Relaxed point defects in Al4Si (I4/m)

Each is one defect in a periodic cell, named by the atoms that it adds and removes. Nearby atoms may have rearranged, and its site needn't be the most stable one. Unless it was free, the lattice is the bulk crystal's, which may come from another functional.

One Al vacancy (Al39Si10), relaxed in r2SCAN:
49
Lattice="6.2932 6.2932 3.8919 -6.2932 0 7.7838 3.1466 -9.4398 -1.9459" pbc="T T T"
Al 3.794 -5.092 -0.058
Al 2.527 -7.564 -0.043
Al 1.278 -3.775 0.007
Al 0.637 -8.177 1.923
Al 1.876 -5.668 1.95
Al -0.633 -4.409 1.947
Al 5.657 -4.433 1.942
Si 3.15 -3.17 1.924
Al 0.622 -1.878 1.936
Al 6.905 -1.878 1.937
Al 4.406 -0.629 1.933
Al 1.875 0.679 1.883
Si 3.102 3.107 1.931
Al -1.262 -8.755 3.945
Si -0.021 -6.3 3.887
Al 3.783 -5.032 3.888
Al 1.279 -3.762 3.895
Al -1.271 -2.53 3.901
Al 5.018 -2.52 3.876
Al 2.511 -1.246 3.866
Si 0.01 -0.012 3.9
Si 6.278 0.008 3.882
Al 3.778 1.262 3.886
Al 1.253 2.5 3.89
Al 5.025 3.773 3.874
Si -3.111 -9.389 5.845
Al 1.909 -5.663 5.838
Al -0.607 -4.479 5.836
Si -3.143 -3.162 5.842
Si 3.167 -3.129 5.833
Al 0.642 -1.885 5.849
Al -1.873 -0.617 5.843
Al 4.411 -0.641 5.836
Al 1.888 0.629 5.845
Al -0.614 1.884 5.843
Al 4.398 5.651 5.831
Si 3.148 3.11 5.873
Al 1.268 -3.778 7.791
Al -1.277 -2.534 7.767
Al -3.765 -1.256 7.784
Al 2.537 -1.264 7.835
Si -0.021 0.011 7.785
Al 3.802 1.204 7.833
Al -2.521 1.314 7.783
Al 1.285 2.524 7.793
Al 2.517 5.049 7.804
Al 1.89 0.619 9.726
Al -0.604 1.874 9.733
Al 0.639 4.419 9.738

One Si vacancy (Al40Si9), relaxed in r2SCAN:
49
Lattice="6.2932 6.2932 3.8919 -6.2932 0 7.7838 3.1466 -9.4398 -1.9459" pbc="T T T"
Al 2.522 -7.593 -0.022
Al 3.768 -5.03 -0.01
Al 1.27 -3.769 0.002
Al 1.885 -5.682 1.928
Al -0.629 -4.417 1.942
Al 5.663 -4.414 1.944
Si 3.162 -3.149 1.924
Al 6.939 -1.892 1.936
Al 0.612 -1.849 1.927
Al 4.424 -0.631 1.947
Al 1.859 0.616 1.92
Si 3.147 3.147 1.946
Al 0.62 -8.179 1.954
Al -1.279 -8.82 3.911
Si 0.018 -6.289 3.888
Al 3.768 -5.031 3.874
Al 1.263 -3.762 3.862
Al -1.261 -2.52 3.895
Al 5.025 -2.52 3.877
Al 2.519 -1.265 3.88
Si -0.012 -0.009 3.948
Si 6.293 0.005 3.881
Al 3.763 1.264 3.884
Al 1.254 2.507 3.896
Al 5.035 3.792 3.894
Al -1.889 -6.939 5.836
Al 1.892 -5.653 5.833
Al -0.616 -4.41 5.846
Si -3.147 -3.151 5.849
Si 3.159 -3.138 5.781
Al 4.408 -0.627 5.835
Si 3.129 3.142 5.842
Al 4.426 5.673 5.819
Al 0.628 -1.882 5.85
Al -1.879 -0.627 5.852
Al 1.884 0.615 5.868
Al -0.621 1.884 5.855
Al 1.288 -3.763 7.81
Al -1.278 -2.516 7.783
Al -3.792 -1.255 7.794
Al 2.535 -1.297 7.803
Si -0.016 0.003 7.806
Al -2.516 1.267 7.785
Al 3.775 1.27 7.787
Al 1.262 2.536 7.801
Al 2.527 5.032 7.776
Al 1.876 0.623 9.727
Al -0.621 1.883 9.739
Al 0.624 4.446 9.752
